Relaxed crystal structures

Sr3BiO5 (P4/mmm), relaxed in r2SCAN:
{"group": "P4/mmm", "cell": {"a": 3.481, "c": 12.6}, "sites": [["Sr", "1a", 0, 0, 0], ["Sr", "2h", 0.5, 0.5, 0.2715], ["Bi", "1b", 0, 0, 0.5], ["O", "1d", 0.5, 0.5, 0.5], ["O", "2g", 0, 0, 0.3169], ["O", "2h", 0.5, 0.5, 0.0873]]}

Sr3BiO5 (P1), relaxed in r2SCAN:
{"group": "P1", "cell": {"a": 6.085, "b": 6.074, "c": 8.398, "alpha": 97.18, "beta": 90.51, "gamma": 86.33}, "sites": [["Bi", "1a", 0, 0, 0], ["Bi", "1a", 0.5239, 0.5743, 0.5452], ["Sr", "1a", 0.0101, 0.0142, 0.5002], ["Sr", "1a", 0.455, 0.5944, 0.0843], ["Sr", "1a", 0.4942, 1.116, 0.3084], ["Sr", "1a", 0.5013, 0.0644, 0.8249], ["Sr", "1a", 0.957, 0.5205, 0.2409], ["Sr", "1a", 0.0229, 0.4618, 0.7772], ["O", "1a", 0.1492, -0.0791, 0.2154], ["O", "1a", 0.8931, 1.0729, 0.7732], ["O", "1a", 0.7277, 0.2253, 0.0913], ["O", "1a", 0.2506, 0.7795, 0.8785], ["O", "1a", 0.204, 0.2839, 1.0056], ["O", "1a", 0.7951, 0.7285, -0.0107], ["O", "1a", 0.3308, 0.5077, 0.3453], ["O", "1a", 0.6956, 0.7938, 0.3969], ["O", "1a", 0.3383, 0.2532, 0.6078], ["O", "1a", 0.7957, 0.3529, 0.4814]]}

Sr3BiO5 (P1), relaxed in r2SCAN:
{"group": "P1", "cell": {"a": 6.603, "b": 7.18, "c": 7.657, "alpha": 96.67, "beta": 85.41, "gamma": 66.42}, "sites": [["Bi", "1a", 0, 0, 0], ["Bi", "1a", 0.8509, 0.4039, 0.3945], ["Sr", "1a", 0.3781, 0.6298, 0.2178], ["Sr", "1a", 0.2582, 0.037, 0.6137], ["Sr", "1a", -0.0303, 0.5255, -0.046], ["Sr", "1a", 0.4185, 0.1456, 0.1966], ["Sr", "1a", 0.8393, 0.8784, 0.4462], ["Sr", "1a", 0.5773, 0.3548, 0.7601], ["O", "1a", 0.7105, 0.3125, 0.062], ["O", "1a", 0.2528, 0.6847, 0.9304], ["O", "1a", 0.1286, -0.0019, 0.2705], ["O", "1a", 0.9138, 0.9911, 0.7433], ["O", "1a", 0.2142, 0.1451, 0.9354], ["O", "1a", 0.7886, 0.8814, 0.1119], ["O", "1a", 0.5791, 0.7089, 0.4475], ["O", "1a", 0.917, 0.4049, 0.6579], ["O", "1a", 0.09, 0.5042, 0.2815], ["O", "1a", 0.5047, 0.1844, 0.5033]]}

Sr3BiO5 (P1), relaxed in r2SCAN:
{"group": "P1", "cell": {"a": 6.437, "b": 7.192, "c": 7.797, "alpha": 102.83, "beta": 83.03, "gamma": 70.43}, "sites": [["Bi", "1a", 0, 0, 0], ["Bi", "1a", 0.7702, 0.4361, 0.4174], ["Sr", "1a", 0.1864, 0.604, 0.5877], ["Sr", "1a", 0.2097, 0.0809, 0.5921], ["Sr", "1a", -0.06, 0.529, 0.0026], ["Sr", "1a", 0.3925, 0.1787, 0.1842], ["Sr", "1a", 0.7902, 0.9158, 0.4212], ["Sr", "1a", 0.5706, 0.3496, 0.8153], ["O", "1a", 0.7261, 0.299, 0.0784], ["O", "1a", 0.2202, 0.6815, 0.9025], ["O", "1a", 0.082, 0.052, 0.2645], ["O", "1a", 0.916, 0.9758, 0.7303], ["O", "1a", 0.2185, 0.1559, 0.9202], ["O", "1a", 0.7559, 0.8993, 0.1108], ["O", "1a", 0.5122, 0.7391, 0.4845], ["O", "1a", 0.8887, 0.434, 0.6776], ["O", "1a", 0.0305, 0.5357, 0.3151], ["O", "1a", 0.464, 0.2507, 0.5227]]}

Sr3BiO5 (P1), relaxed in r2SCAN:
{"group": "P1", "cell": {"a": 6.028, "b": 6.19, "c": 10.542, "alpha": 109.19, "beta": 93.37, "gamma": 119.99}, "sites": [["Bi", "1a", 0, 0, 0], ["Bi", "1a", 0.4808, 0.0444, 0.5288], ["Sr", "1a", 0.8442, 0.5752, 0.288], ["Sr", "1a", 0.2037, 0.4641, 0.7279], ["Sr", "1a", 0.2184, 0.3086, 0.3515], ["Sr", "1a", 0.8348, 0.7643, 0.6577], ["Sr", "1a", 0.6278, 0.2769, 0.9325], ["Sr", "1a", 0.3801, 0.7374, 0.1025], ["O", "1a", 0.389, 0.3348, 0.1229], ["O", "1a", 0.6268, 0.6411, 0.8672], ["O", "1a", 0.8147, 0.1631, 0.1259], ["O", "1a", 0.177, 0.8412, 0.8642], ["O", "1a", 0.9893, 0.7913, 0.1247], ["O", "1a", 0.0017, 0.2197, 0.8778], ["O", "1a", 0.3337, 0.7439, 0.3322], ["O", "1a", 0.1145, 0.0262, 0.524], ["O", "1a", 0.3976, 0.6986, 0.5885], ["O", "1a", 0.6354, 0.3592, 0.4359]]}

Sr3BiO5 (Pm), relaxed in r2SCAN:
{"group": "Pm", "cell": {"a": 6.236, "b": 7.652, "c": 6.508, "beta": 91.62}, "sites": [["Sr", "1a", 0, 0, 0], ["Sr", "1b", 0.4987, 0.5, 0.3671], ["Sr", "2c", 0.0033, 0.2629, 0.5224], ["Sr", "2c", 0.4879, 0.2356, 0.8461], ["Bi", "1a", 0.4481, 0, 0.3465], ["Bi", "1b", 0.0457, 0.5, 0.0152], ["O", "1a", 0.206, 0, 0.6924], ["O", "1a", 0.6221, 0, 0.0702], ["O", "1b", 0.2561, 0.5, 0.7139], ["O", "1b", 0.8746, 0.5, 0.2883], ["O", "2c", 0.2466, 0.3015, 0.1506], ["O", "2c", 0.617, 0.2012, 0.4928], ["O", "2c", 0.8725, 0.3024, 0.8689]]}

Sr3BiO5 (Cc), relaxed in r2SCAN:
{"group": "Cc", "cell": {"a": 10.66, "b": 6.034, "c": 20.907, "beta": 113.65}, "sites": [["Bi", "4a", 0, -0.0032, 0], ["Bi", "4a", 0.0157, 0.5397, 0.2625], ["Sr", "4a", 0.2915, 0.5045, 0.148], ["Sr", "4a", 0.2303, 0.9935, 0.3623], ["Sr", "4a", 0.1472, 0.9718, 0.1752], ["Sr", "4a", 0.3765, 0.4729, 0.3288], ["Sr", "4a", 0.1417, 0.4952, 0.9691], ["Sr", "4a", 0.3708, -0.0123, 0.0509], ["O", "4a", 0.1675, 0.1964, 0.0636], ["O", "4a", 0.3213, 0.3281, 0.9298], ["O", "4a", 0.0833, 0.7107, 0.0603], ["O", "4a", 0.4202, 0.7844, 0.9399], ["O", "4a", 0.3932, 0.5642, 0.0634], ["O", "4a", 0.105, 0.9069, 0.935], ["O", "4a", 0.3843, 0.9123, 0.1687], ["O", "4a", 0.008, 0.898, 0.2542], ["O", "4a", 0.3259, 0.1031, 0.2826], ["O", "4a", 0.1826, 0.5948, 0.2255]]}

Sr3BiO5 (P1), relaxed in r2SCAN:
{"group": "P1", "cell": {"a": 6.087, "b": 10.634, "c": 10.065, "alpha": 109.43, "beta": 90.12, "gamma": 89.09}, "sites": [["Bi", "1a", 0, 0, 0], ["Bi", "1a", 0.4962, 0.4979, 0.0106], ["Bi", "1a", 0.4552, 0.0492, 0.5256], ["Bi", "1a", 0.0543, 0.5325, 0.488], ["Sr", "1a", -0.0072, 0.3527, 0.0684], ["Sr", "1a", -0.0025, 0.6372, 0.9275], ["Sr", "1a", 0.5073, 0.857, 0.0873], ["Sr", "1a", 0.4997, 0.147, 0.9401], ["Sr", "1a", 0.4835, 0.2536, 0.307], ["Sr", "1a", 0.5047, 0.7292, 0.7115], ["Sr", "1a", -0.0128, 0.7676, 0.3047], ["Sr", "1a", -0.0111, 0.2584, 0.7006], ["Sr", "1a", -0.037, 0.0898, 0.3406], ["Sr", "1a", -0.0057, 0.8896, 0.6653], ["Sr", "1a", 0.511, 0.6163, 0.3457], ["Sr", "1a", 0.4717, 0.3979, 0.6684], ["O", "1a", 0.1835, 0.1641, 0.1328], ["O", "1a", 0.8075, 0.8379, 0.8758], ["O", "1a", 0.7012, 0.6525, 0.1321], ["O", "1a", 0.2988, 0.3378, 0.8808], ["O", "1a", 0.7168, 0.0803, 0.1238], ["O", "1a", 0.2839, 0.9282, 0.8698], ["O", "1a", 0.2141, 0.5752, 0.1406], ["O", "1a", 0.7668, 0.4148, 0.8817], ["O", "1a", 0.085, 0.8814, 0.1268], ["O", "1a", 0.908, 0.1167, 0.8682], ["O", "1a", 0.5857, 0.381, 0.1396], ["O", "1a", 0.4227, 0.62, 0.8866], ["O", "1a", 0.5989, 0.9337, 0.3389], ["O", "1a", 0.2642, 0.209, 0.4973], ["O", "1a", 0.7081, 0.2124, 0.5211], ["O", "1a", 0.119, 0.9683, 0.4832], ["O", "1a", 0.0355, 0.5047, 0.6787], ["O", "1a", 0.2276, 0.7118, 0.523], ["O", "1a", 0.4118, 0.4711, 0.4739], ["O", "1a", 0.7803, 0.7034, 0.521]]}

Sr3BiO5 (C2/c), relaxed in r2SCAN:
{"group": "C2/c", "cell": {"a": 10.528, "b": 6.043, "c": 20.297, "beta": 109.47}, "sites": [["Bi", "4a", 0, 0, 0], ["Bi", "4e", 0, 0.5908, 0.25], ["Sr", "8f", 0.2587, 0.5518, 0.1478], ["Sr", "8f", 0.1095, 1.0622, 0.167], ["Sr", "8f", 0.3578, 0.0027, 0.0417], ["O", "8f", 0.1568, 0.2138, 0.0652], ["O", "8f", 0.0734, 0.735, 0.0692], ["O", "8f", 0.3705, 0.5772, 0.0557], ["O", "8f", 0.4409, 0.856, 0.1706], ["O", "8f", 0.2043, 0.7584, 0.251]]}

Sr3BiO5 (P-1), relaxed in r2SCAN:
{"group": "P-1", "cell": {"a": 6.082, "b": 6.201, "c": 20.687, "alpha": 109.15, "beta": 90.56, "gamma": 120.74}, "sites": [["Bi", "1a", 0, 0, 0], ["Bi", "1b", 0, 0, 0.5], ["Bi", "2i", 0.578, 0.0228, 0.2601], ["Sr", "2i", 0.8098, 0.5649, 0.1433], ["Sr", "2i", 0.2102, 0.4587, 0.3522], ["Sr", "2i", 0.1357, 0.2838, 0.1698], ["Sr", "2i", 0.871, 0.7614, 0.3272], ["Sr", "2i", 0.6404, 0.2868, 0.4666], ["Sr", "2i", 0.3655, 0.7254, 0.0416], ["O", "2i", 0.3746, 0.3261, 0.0643], ["O", "2i", 0.632, 0.6513, 0.4366], ["O", "2i", 0.8125, 0.1709, 0.0646], ["O", "2i", 0.2007, 0.8455, 0.4359], ["O", "2i", 0.966, 0.779, 0.0617], ["O", "2i", 0.0152, 0.2227, 0.438], ["O", "2i", 0.3276, 0.776, 0.1658], ["O", "2i", 0.9279, 0.009, 0.2512], ["O", "2i", 0.4571, 0.641, 0.2797], ["O", "2i", 0.8372, 0.3898, 0.2369]]}

Sr3BiO5 (P1), relaxed in r2SCAN:
{"group": "P1", "cell": {"a": 12.135, "b": 6.135, "c": 10.256, "alpha": 108.49, "beta": 90.46, "gamma": 119.99}, "sites": [["Bi", "1a", 0, 0, 0], ["Bi", "1a", 0.4999, -0.0107, 0.0042], ["Bi", "1a", 0.2884, -0.0044, 0.5231], ["Bi", "1a", 0.7817, 0.9871, 0.4797], ["Sr", "1a", 0.3775, 0.5335, 0.2985], ["Sr", "1a", 0.9088, 0.5646, 0.2943], ["Sr", "1a", 0.1051, 0.4528, 0.7097], ["Sr", "1a", 0.619, 0.4262, 0.706], ["Sr", "1a", 0.0673, 0.2705, 0.3453], ["Sr", "1a", 0.5539, 0.2392, 0.3433], ["Sr", "1a", 0.4491, 0.7466, 0.6617], ["Sr", "1a", 0.9189, 0.7288, 0.6599], ["Sr", "1a", 0.3209, 0.2747, 0.9363], ["Sr", "1a", 0.8155, 0.2718, 0.9168], ["Sr", "1a", 0.1769, 0.7113, 0.0849], ["Sr", "1a", 0.6836, 0.7165, 0.0704], ["O", "1a", 0.1856, 0.3162, 0.1226], ["O", "1a", 0.681, 0.3356, 0.1343], ["O", "1a", 0.32, 0.6459, 0.875], ["O", "1a", 0.815, 0.681, 0.8828], ["O", "1a", 0.3996, 0.1528, 0.1282], ["O", "1a", 0.9043, 0.1641, 0.1317], ["O", "1a", 0.0961, 0.8375, 0.8635], ["O", "1a", 0.5975, 0.8198, 0.8783], ["O", "1a", 0.4924, 0.7756, 0.1386], ["O", "1a", 0.9856, 0.7736, 0.122], ["O", "1a", 0.0115, 0.2256, 0.8762], ["O", "1a", 0.5106, 0.2076, 0.8735], ["O", "1a", 0.1667, 0.7597, 0.3309], ["O", "1a", 0.4634, -0.0178, 0.4969], ["O", "1a", 0.237, 0.6072, 0.548], ["O", "1a", 0.4112, 0.3589, 0.4649], ["O", "1a", 0.7626, 0.2027, 0.6679], ["O", "1a", 0.9627, 0.9985, 0.5031], ["O", "1a", 0.9276, 0.3943, 0.4731], ["O", "1a", 0.7172, 0.6274, 0.5387]]}

Sr3BiO5 (Cc), relaxed in r2SCAN:
{"group": "Ia", "cell": {"a": 8.788, "b": 17.055, "c": 8.364, "beta": 91.23}, "sites": [["Bi", "4a", 0, 0.8782, 0], ["Bi", "4a", 0.4909, 0.8747, 0.5211], ["Sr", "4a", 0.5006, 0.8513, 0.0147], ["Sr", "4a", 0.0554, 0.8916, 0.5341], ["Sr", "4a", 0.2695, 0.9901, 0.2317], ["Sr", "4a", 0.2573, 0.0107, 0.8064], ["Sr", "4a", 0.2976, 0.2379, 0.2461], ["Sr", "4a", 0.7113, 0.238, 0.2897], ["O", "4a", 0.0561, 0.8876, 0.2474], ["O", "4a", 0.9121, 0.8695, 0.766], ["O", "4a", 0.2293, 0.8763, 0.9266], ["O", "4a", 0.7706, 0.888, 0.071], ["O", "4a", 1.0043, 1.0029, -0.0317], ["O", "4a", -0.0017, 0.7547, 1.0131], ["O", "4a", 0.4383, 0.875, 0.2793], ["O", "4a", 0.3097, 0.8013, 0.5609], ["O", "4a", 0.2762, 0.9854, 0.5209], ["O", "4a", 0.6362, 0.7754, 0.4953]]}

Sr3BiO5 (P21/m), relaxed in r2SCAN:
{"group": "P2_1/m", "cell": {"a": 12.446, "b": 7.653, "c": 6.51, "beta": 91.57}, "sites": [["Sr", "2e", 0.1242, 0.25, 0.8247], ["Sr", "2e", 0.3733, 0.75, 0.1903], ["Sr", "4f", 0.131, 0.5125, 0.3482], ["Sr", "4f", 0.3732, 0.4854, 0.6724], ["Bi", "2e", 0.3487, 0.25, 0.1694], ["Bi", "2e", 0.1487, 0.75, 0.8378], ["O", "2e", 0.231, 0.25, 0.5227], ["O", "2e", 0.4405, 0.25, 0.899], ["O", "2e", 0.2546, 0.75, 0.5421], ["O", "2e", 0.0667, 0.75, 0.1156], ["O", "4f", 0.249, 0.5506, 0.9709], ["O", "4f", 0.4307, 0.4527, 0.3164], ["O", "4f", 0.0593, 0.5538, 0.6922]]}

Sr3BiO5 (P1), relaxed in r2SCAN:
{"group": "P1", "cell": {"a": 6.071, "b": 6.199, "c": 10.41, "alpha": 109.99, "beta": 90.08, "gamma": 120.72}, "sites": [["Bi", "1a", 0, 0, 0], ["Bi", "1a", 0.5733, 0.0268, 0.5255], ["Sr", "1a", 0.8121, 0.5789, 0.2964], ["Sr", "1a", 0.2249, 0.4678, 0.724], ["Sr", "1a", 0.1311, 0.2924, 0.3504], ["Sr", "1a", 0.8662, 0.7578, 0.6584], ["Sr", "1a", 0.6398, 0.2853, 0.938], ["Sr", "1a", 0.3656, 0.7312, 0.0995], ["O", "1a", 0.3742, 0.3319, 0.1267], ["O", "1a", 0.6398, 0.6442, 0.867], ["O", "1a", 0.8022, 0.1633, 0.124], ["O", "1a", 0.1958, 0.8454, 0.8649], ["O", "1a", 0.9726, 0.7848, 0.1245], ["O", "1a", 0.0158, 0.2213, 0.8765], ["O", "1a", 0.3121, 0.7657, 0.3369], ["O", "1a", 0.9215, 0.013, 0.5041], ["O", "1a", 0.4478, 0.6492, 0.5657], ["O", "1a", 0.8026, 0.3722, 0.458]]}

Sr3BiO5 (P1), relaxed in r2SCAN:
{"group": "P1", "cell": {"a": 6.111, "b": 12.321, "c": 10.312, "alpha": 108.55, "beta": 90.78, "gamma": 120.92}, "sites": [["Bi", "1a", 0, 0, 0], ["Bi", "1a", 0.0152, 0.4899, 0.0055], ["Bi", "1a", 0.5903, 0.0074, 0.5298], ["Bi", "1a", 0.58, 0.4785, 0.478], ["Sr", "1a", 0.7774, 0.2632, 0.3078], ["Sr", "1a", 0.822, 0.7742, 0.2866], ["Sr", "1a", 0.2349, 0.2232, 0.6975], ["Sr", "1a", 0.1873, 0.7223, 0.7223], ["Sr", "1a", 0.1125, 0.1057, 0.3404], ["Sr", "1a", 0.1531, 0.6421, 0.3487], ["Sr", "1a", 0.9001, 0.3841, 0.6663], ["Sr", "1a", 0.8227, 0.8416, 0.6576], ["Sr", "1a", 0.6443, 0.135, 0.9408], ["Sr", "1a", 0.6469, 0.638, 0.9237], ["Sr", "1a", 0.3679, 0.8507, 0.0886], ["Sr", "1a", 0.3707, 0.3552, 0.0651], ["O", "1a", 0.3698, 0.1712, 0.1347], ["O", "1a", 0.3864, 0.6549, 0.1329], ["O", "1a", 0.6471, 0.3181, 0.8703], ["O", "1a", 0.625, 0.8347, 0.882], ["O", "1a", 0.8097, 0.0802, 0.1357], ["O", "1a", 0.8197, 0.5716, 0.1252], ["O", "1a", 0.2076, 0.4084, 0.8722], ["O", "1a", 0.1923, 0.922, 0.8698], ["O", "1a", 0.9913, 0.3804, 0.1348], ["O", "1a", 0.9796, 0.885, 0.1187], ["O", "1a", 0.0217, 0.1113, 0.8737], ["O", "1a", 0.0512, 0.6063, 0.8858], ["O", "1a", 0.3438, 0.8944, 0.3355], ["O", "1a", 0.9093, -0.0201, 0.4999], ["O", "1a", 0.4321, 0.8204, 0.5706], ["O", "1a", 0.9176, 0.2081, 0.4917], ["O", "1a", 0.6559, 0.599, 0.682], ["O", "1a", 0.9521, 0.499, 0.4925], ["O", "1a", 0.7991, 0.6698, 0.4452], ["O", "1a", 0.4898, 0.2797, 0.5184]]}

Sr3BiO5 (P21/c), relaxed in r2SCAN:
{"group": "P2_1/c", "cell": {"a": 10.555, "b": 6.144, "c": 20.622, "beta": 111.97}, "sites": [["Bi", "4e", 0.7556, 0.2365, 0.9992], ["Bi", "4e", 0.2365, 0.3463, 0.7373], ["Sr", "4e", 0.9799, 0.2599, 0.8476], ["Sr", "4e", 0.4774, 0.7161, 0.8595], ["Sr", "4e", 0.1384, 0.7528, 0.8313], ["Sr", "4e", 0.5972, 0.2286, 0.8281], ["Sr", "4e", 0.8892, 0.7486, 0.9693], ["Sr", "4e", 0.3933, 0.2478, 0.9594], ["O", "4e", 0.0748, 0.5695, 0.934], ["O", "4e", 0.5928, 0.0304, 0.9398], ["O", "4e", 0.1636, 0.0374, 0.9323], ["O", "4e", 0.6762, 0.5119, 0.9345], ["O", "4e", 0.868, 0.15, 0.9364], ["O", "4e", 0.3617, 0.674, 0.9418], ["O", "4e", 0.3587, 0.3022, 0.8391], ["O", "4e", 0.2568, 0.6941, 0.7451], ["O", "4e", 0.4262, 0.3635, 0.7174], ["O", "4e", 0.0345, 0.4561, 0.756]]}

Sr3BiO5 (P21/c), relaxed in r2SCAN:
{"group": "P2_1/c", "cell": {"a": 10.53, "b": 6.075, "c": 20.07, "beta": 109.55}, "sites": [["Sr", "4e", 0.0111, 0.2349, 0.3492], ["Sr", "4e", 0.1032, 0.2495, 0.0341], ["Sr", "4e", 0.1535, 0.7463, 0.8341], ["Sr", "4e", 0.375, 0.7177, 0.6775], ["Sr", "4e", 0.3886, 0.2479, 0.9588], ["Sr", "4e", 0.4846, 0.7206, 0.8537], ["Bi", "4e", 0.2168, 0.2209, 0.7391], ["Bi", "4e", 0.2523, 0.743, 0.5074], ["O", "4e", 0.0243, 0.0381, 0.7525], ["O", "4e", 0.0894, 0.5621, 0.9412], ["O", "4e", 0.1352, 0.6535, 0.5725], ["O", "4e", 0.1713, 0.0293, 0.9414], ["O", "4e", 0.254, 0.1489, 0.3376], ["O", "4e", 0.2894, 0.6048, 0.2636], ["O", "4e", 0.3221, 0.0218, 0.5724], ["O", "4e", 0.3757, 0.6799, 0.9468], ["O", "4e", 0.4145, 0.1344, 0.2397], ["O", "4e", 0.4167, 0.5457, 0.5711]]}
